Relaxed surfaces of LaP3N6 (Pa-3)

Miller indices refer to the conventional cell with roughly a = 9.9 Å. A slab's termination, or an adsorbate's site, needn't be the most stable one. Unless it was free, the lattice is the bulk crystal's, which may come from another functional.

A (100) slab (16 La, 96 N and 48 P atoms), relaxed in r2SCAN with the first 88 atoms held:
160
Lattice="10.0786 0 0 0 10.0786 0 0 0 35.9905" pbc="T T F"
N 7.221 4.943 12.133
N 7.897 9.982 12.133
N 0.822 2.182 12.859
N 4.217 7.221 12.859
N 5.862 2.857 13.053
N 9.256 7.897 13.053
N 2.182 0.097 13.778
N 2.857 5.136 13.778
P 1.856 1.683 13.99
P 3.184 6.722 13.99
N 3.235 2.549 14.054
N 1.804 7.588 14.054
La 8.75 1.328 14.284
La 6.368 6.368 14.284
P 6.073 3.184 14.639
P 9.045 8.223 14.639
N 7.53 3.941 14.76
P 3.356 4.006 14.811
P 1.683 9.045 14.811
N 7.588 8.981 14.76
N 4.943 4.217 15.138
N 0.097 9.256 15.138
N 1.098 1.804 15.447
N 3.941 6.843 15.447
N 6.137 1.804 15.505
N 8.981 6.843 15.505
N 9.982 4.217 15.813
N 5.136 9.256 15.813
P 8.396 4.006 16.14
P 6.722 9.045 16.14
N 2.491 3.941 16.191
N 2.549 8.981 16.191
P 1.034 3.184 16.312
P 4.006 8.223 16.312
La 3.711 1.328 16.667
La 1.328 6.368 16.667
N 8.275 2.549 16.897
N 6.843 7.588 16.897
P 6.895 1.683 16.962
P 8.223 6.722 16.962
N 7.221 0.097 17.173
N 7.897 5.136 17.173
N 0.822 2.857 17.899
N 4.217 7.897 17.899
N 5.862 2.182 18.092
N 9.256 7.221 18.092
N 2.182 4.943 18.818
N 2.857 9.982 18.818
P 1.856 3.356 19.029
P 3.184 8.396 19.029
N 3.235 2.491 19.093
N 1.804 7.53 19.093
La 8.75 3.711 19.323
La 6.368 8.75 19.323
P 6.073 1.856 19.678
P 9.045 6.895 19.678
N 7.53 1.098 19.799
N 7.588 6.137 19.799
P 3.356 1.034 19.851
P 1.683 6.073 19.851
N 4.943 0.822 20.177
N 0.097 5.862 20.177
N 1.098 3.235 20.486
N 6.137 3.235 20.544
N 3.941 8.275 20.486
N 8.981 8.275 20.544
N 9.982 0.822 20.852
N 5.136 5.862 20.852
P 8.396 1.034 21.179
N 2.491 1.098 21.23
N 2.549 6.137 21.23
P 6.722 6.073 21.179
P 1.034 1.856 21.352
P 4.006 6.895 21.352
La 3.711 3.711 21.706
La 1.328 8.75 21.706
N 8.275 2.491 21.936
N 6.843 7.53 21.936
P 6.895 3.356 22.001
P 8.223 8.396 22.001
N 7.221 4.943 22.212
N 7.897 9.982 22.212
N 0.822 2.182 22.938
N 4.217 7.221 22.938
N 5.862 2.857 23.131
N 9.256 7.897 23.131
N 2.182 0.097 23.857
N 2.857 5.136 23.857
N 0.605 3.285 7.863
N 4.434 8.324 7.863
N 3.123 2.462 8.827
P 1.836 3.431 8.817
N 1.916 7.501 8.827
P 3.204 8.47 8.817
N 2.598 4.849 8.956
N 2.442 9.889 8.956
La 9.043 3.519 9.166
La 6.075 8.558 9.166
N 4.836 0.758 9.649
P 3.157 1.073 9.559
N 0.203 5.798 9.649
P 1.883 6.113 9.559
N 7.453 1.005 9.724
N 7.664 6.045 9.724
P 6.025 1.673 9.968
P 9.093 6.713 9.968
N 5.959 3.13 10.543
N 1.132 3.318 10.451
N 9.159 8.17 10.543
N 3.908 8.357 10.451
N 9.975 0.912 10.695
N 5.143 5.951 10.695
P 8.423 1.037 11.107
N 2.54 1.225 11.104
P 6.695 6.076 11.107
N 2.499 6.264 11.104
P 1.058 1.933 11.265
P 3.981 6.972 11.265
La 3.475 3.874 11.435
La 1.564 8.913 11.435
N 8.24 2.498 11.815
N 6.878 7.537 11.815
P 6.872 3.363 11.952
P 8.246 8.402 11.952
P 1.833 1.676 24.039
P 3.206 6.716 24.039
N 3.201 2.542 24.176
N 1.838 7.581 24.176
La 8.515 1.166 24.556
La 6.603 6.205 24.556
P 6.097 3.106 24.725
P 9.021 8.145 24.725
N 7.58 3.815 24.886
P 3.384 4.002 24.883
N 7.538 8.854 24.886
P 1.655 9.041 24.883
N 4.936 4.127 25.296
N 0.104 9.167 25.296
N 0.92 1.909 25.447
N 4.119 6.948 25.447
N 6.171 1.721 25.539
N 8.947 6.761 25.539
P 0.986 3.366 26.023
P 4.053 8.405 26.023
N 2.414 4.034 26.266
N 9.875 4.281 26.341
N 2.625 9.073 26.266
N 5.243 9.32 26.341
P 8.196 3.966 26.432
P 6.922 9.005 26.432
La 4.004 1.521 26.824
La 1.035 6.56 26.824
N 7.637 0.19 27.034
N 7.481 5.229 27.034
P 6.875 1.609 27.174
N 8.163 2.577 27.164
P 8.243 6.648 27.174
N 6.955 7.617 27.164
N 5.644 1.754 28.128
N 9.474 6.794 28.128

A (110) slab (16 La, 96 N and 48 P atoms), relaxed in r2SCAN with the first 76 atoms held:
160
Lattice="10.0786 0 0 0 14.2533 0 0 0 30.9464" pbc="T T F"
P 6.895 1.921 12.369
N 7.53 5.075 12.409
N 3.941 11.217 12.395
N 8.981 11.175 12.436
N 2.857 13.603 12.423
P 3.356 5.084 12.491
N 2.857 6.613 12.56
N 8.275 2.579 12.936
N 4.943 5.002 12.871
N 6.843 9.664 12.895
P 1.034 3.441 12.971
N 9.982 4.525 13.349
N 2.491 4.063 13.421
P 8.396 4.145 13.43
N 4.217 8.738 13.385
N 5.862 1.475 13.521
P 8.223 10.231 13.552
La 1.328 10.69 13.595
La 6.368 7.127 13.788
P 3.184 7.586 13.831
N 0.822 2.089 13.862
N 9.256 9.079 13.999
N 4.943 13.292 14.034
P 3.356 13.672 13.953
N 7.53 13.754 13.962
P 6.073 0.122 14.412
N 3.235 0.985 14.447
N 1.804 8.152 14.489
N 9.982 12.815 14.512
N 7.897 11.203 14.823
N 3.941 6.641 14.947
P 8.396 12.733 14.892
P 1.856 1.642 15.014
N 7.897 4.213 14.96
N 8.981 6.6 14.988
N 2.491 12.742 14.974
P 9.045 8.188 15.351
La 8.75 1.685 15.473
La 1.328 5.442 15.473
P 1.034 13.192 15.595
P 8.223 5.484 15.932
N 1.098 0.527 15.959
N 6.137 0.485 16
N 2.182 2.913 15.986
N 7.588 8.638 15.972
P 1.683 8.647 16.054
N 2.182 10.177 16.123
N 0.097 8.565 16.435
N 6.843 6.142 16.499
P 4.006 7.005 16.534
N 8.275 13.228 16.458
N 5.136 8.088 16.912
N 0.822 12.301 16.948
N 2.549 7.626 16.984
P 6.722 7.708 16.994
N 9.256 5.038 17.084
P 6.895 13.794 17.116
La 3.711 0 17.158
N 4.217 5.652 17.425
La 8.75 10.69 17.352
P 1.856 11.149 17.394
P 1.683 2.982 17.516
N 7.588 3.064 17.525
N 0.097 2.602 17.598
N 5.862 12.642 17.562
P 9.045 3.685 17.975
N 1.804 4.548 18.011
N 5.136 2.125 18.075
N 3.235 11.716 18.052
N 7.221 0.513 18.387
P 6.722 2.043 18.455
N 2.549 2.052 18.537
N 7.221 7.777 18.523
N 1.098 10.205 18.51
P 3.184 5.206 18.577
N 6.137 10.163 18.551
N 4.119 12.582 7.938
P 9.228 0.941 8.041
La 1.884 11.926 8.07
N 9.564 13.566 8.094
N 0.483 1.745 8.551
N 1.878 9.739 8.847
N 2.664 0.049 8.919
P 1.98 1.447 8.959
N 8.014 1.444 9.001
P 4.296 13.691 9.049
N 5.399 0.635 9.079
P 8.738 12.742 9.168
N 2.827 2.642 9.479
N 1.079 4.826 9.473
P 6.851 0.503 9.733
N 9.549 11.569 9.721
N 7.327 13.142 9.653
La 9.112 3.792 10.03
N 8.967 6.231 10.186
P 2.048 3.881 10.261
N 6.38 5.292 10.301
La 1.188 7.067 10.434
N 7.727 9.922 10.389
P 1.774 10.071 10.383
N 4.435 13.005 10.537
N 2.013 11.7 10.666
P 7.556 6.283 10.803
N 5.232 9.486 10.908
P 9.115 10.493 10.902
N 3.312 4.546 10.983
N 0.317 9.53 10.988
N 7.038 0.657 11.342
P 6.717 9.149 11.342
N 1.131 3.016 11.401
N 2.635 9.169 11.415
N 6.036 2.978 11.472
N 7 7.57 11.521
P 3.265 12.347 11.45
P 6.034 4.558 11.725
La 3.789 1.894 11.986
P 4.072 9.61 11.998
La 6.359 12.256 12.014
La 3.72 9.124 18.933
P 6.006 11.77 18.948
La 6.29 5.232 18.96
P 4.045 2.568 19.221
N 3.079 13.81 19.425
N 4.043 4.149 19.475
N 8.948 4.111 19.546
P 6.814 9.033 19.496
N 7.444 12.211 19.531
N 3.041 6.469 19.604
P 3.362 12.231 19.604
N 6.767 2.581 19.964
P 0.963 10.887 20.044
N 9.762 11.85 19.958
N 4.846 11.894 20.039
P 2.523 0.844 20.143
N 8.065 9.68 20.28
N 5.644 8.375 20.409
La 8.89 0.06 20.512
N 3.698 1.834 20.645
P 8.304 11.309 20.563
N 2.351 11.458 20.557
P 8.031 3.246 20.686
N 1.111 0.896 20.76
La 0.966 3.335 20.916
P 3.228 6.624 21.214
N 0.53 9.811 21.225
N 2.751 8.238 21.293
N 9 2.3 21.473
N 7.252 4.485 21.468
P 1.341 8.638 21.779
N 2.065 5.683 21.945
N 4.68 6.492 21.867
P 5.783 7.689 21.898
P 8.099 5.68 21.987
N 7.415 7.078 22.027
N 8.201 11.641 22.099
N 9.596 5.382 22.396
P 0.851 6.185 22.905
N 0.514 7.814 22.852
La 8.195 9.454 22.877
N 5.959 8.798 23.009

A (111) slab (16 La, 96 N and 48 P atoms), relaxed in r2SCAN with the first 62 atoms held:
160
Lattice="14.2533 0 0 7.1267 12.3437 0 0 0 26.8697" pbc="T T F"
La 9.005 1.085 11.292
N 13.74 2.157 11.255
La 3.563 4.003 11.292
La 8.812 7.256 11.292
N 19.769 10.821 11.255
N 9.251 11.71 11.255
N 6.477 2.078 11.366
N 9.215 4.57 11.366
N 5.688 5.696 11.366
N 13.727 6.788 11.556
N 15.765 8.494 11.556
N 13.269 9.406 11.556
P 5.206 1.25 11.972
P 10.568 3.883 11.972
P 5.606 7.21 11.972
N 16.205 5.992 12.204
N 11.34 7.657 12.204
N 15.215 11.038 12.204
N 11.651 5.024 12.316
N 18.33 7.578 12.316
N 12.779 12.085 12.316
N 11.716 0.905 12.371
N 2.052 1.745 12.371
N 7.612 9.694 12.371
La 0 0 12.826
N 4.548 2.049 13.231
N 10.205 2.914 13.231
P 11.271 6.367 13.165
P 17.357 6.578 13.165
N 6.627 7.38 13.231
P 14.131 11.743 13.165
N 7.626 0.849 13.639
N 4.049 5.315 13.639
N 9.705 6.18 13.639
P 11.149 1.651 13.705
P 2.982 1.863 13.705
P 7.249 8.83 13.705
La 14.253 8.229 14.044
N 12.201 6.484 14.499
N 16.791 7.325 14.499
N 13.768 10.879 14.499
N 10.177 0.651 14.554
N 2.602 3.205 14.554
N 8.601 8.488 14.554
N 2.913 0.572 14.665
N 12.301 2.237 14.665
N 6.165 9.535 14.665
P 8.647 1.019 14.898
P 3.685 4.346 14.898
P 9.048 6.979 14.898
N 14.78 1.441 15.314
N 8.111 11.167 15.314
N 19.869 12.079 15.314
N 8.565 2.533 15.504
N 5.038 3.659 15.504
N 7.777 6.151 15.504
La 5.442 0.973 15.577
La 10.69 4.226 15.577
N 14.767 6.072 15.615
La 5.248 7.145 15.577
N 12.129 8.863 15.615
N 15.865 9.752 15.615
P 7.25 0.458 7.905
P 3.899 5.836 7.905
P 10.231 6.049 7.905
N 14.418 4.488 8.282
N 10.931 9.957 8.282
N 17.411 10.242 8.282
La 0 0 8.476
N 6.244 1.41 8.69
N 9.91 4.702 8.69
N 5.226 6.231 8.69
N 8.597 0.198 8.761
N 13.925 3.155 8.767
N 3 4.8 8.761
N 9.783 7.346 8.761
N 18.812 10.482 8.767
N 10.023 11.05 8.767
P 15.696 5.013 9.197
P 10.747 8.588 9.197
P 16.317 11.086 9.197
N 8.144 2.92 9.593
N 5.584 3.831 9.593
N 7.652 5.593 9.593
N 15.625 6.586 9.654
N 12.144 7.863 9.654
N 14.991 10.239 9.654
N 12.229 0.613 9.789
N 1.543 1.447 9.789
P 6.576 2.593 9.823
P 8.719 4.399 9.823
La 12.616 5.001 9.791
P 6.084 5.352 9.823
La 17.867 8.425 9.791
N 7.608 10.284 9.789
La 12.277 11.261 9.791
P 14.762 2.694 10.122
P 9.205 10.557 10.122
P 18.793 11.437 10.122
N 15.515 4.051 10.53
N 10.004 9.226 10.53
N 17.241 11.411 10.53
N 4.082 1.174 10.745
N 11.196 2.948 10.745
N 6.102 8.222 10.745
P 2.506 0.903 11.034
P 12.218 1.719 11.034
P 6.656 9.722 11.034
P 15.316 6.944 11.212
P 12.609 7.952 11.212
P 14.835 9.792 11.212
P 1.644 0.277 15.658
P 13.191 1.285 15.658
P 6.545 10.781 15.658
P 16.289 6.51 15.836
P 11.747 7.326 15.836
P 14.724 10.851 15.836
N 8.151 0.007 16.124
N 3.057 5.281 16.124
N 10.172 7.056 16.124
N 12.992 4.178 16.34
N 18.392 9.162 16.34
N 11.376 11.347 16.34
P 13.745 5.535 16.747
P 16.84 9.136 16.747
P 12.175 10.016 16.747
P 8.169 2.877 17.047
P 5.534 3.83 17.047
P 7.677 5.636 17.047
La 15.891 3.228 17.079
N 12.71 6.782 17.081
N 16.278 7.616 17.081
La 9.103 9.312 17.079
N 13.772 10.289 17.081
La 17.766 12.148 17.079
N 2.109 0.366 17.215
N 12.881 1.643 17.215
N 6.389 10.334 17.215
N 6.601 2.637 17.277
N 8.669 4.398 17.277
N 6.109 5.309 17.277
P 12.811 3.216 17.673
P 19.316 9.487 17.673
P 10.633 11.985 17.673
N 4.47 0.883 18.109
N 11.253 3.43 18.109
N 14.581 5.074 18.103
N 5.656 8.031 18.109
N 11.357 9.523 18.103
N 16.822 10.091 18.103
N 9.028 1.998 18.18
N 4.343 3.527 18.18
N 8.009 6.819 18.18
La 14.253 8.229 18.393
N 14.089 3.741 18.588
N 18.222 10.331 18.588
N 10.449 10.616 18.588
P 4.022 2.18 18.964
P 10.354 2.393 18.964
P 7.004 7.771 18.964
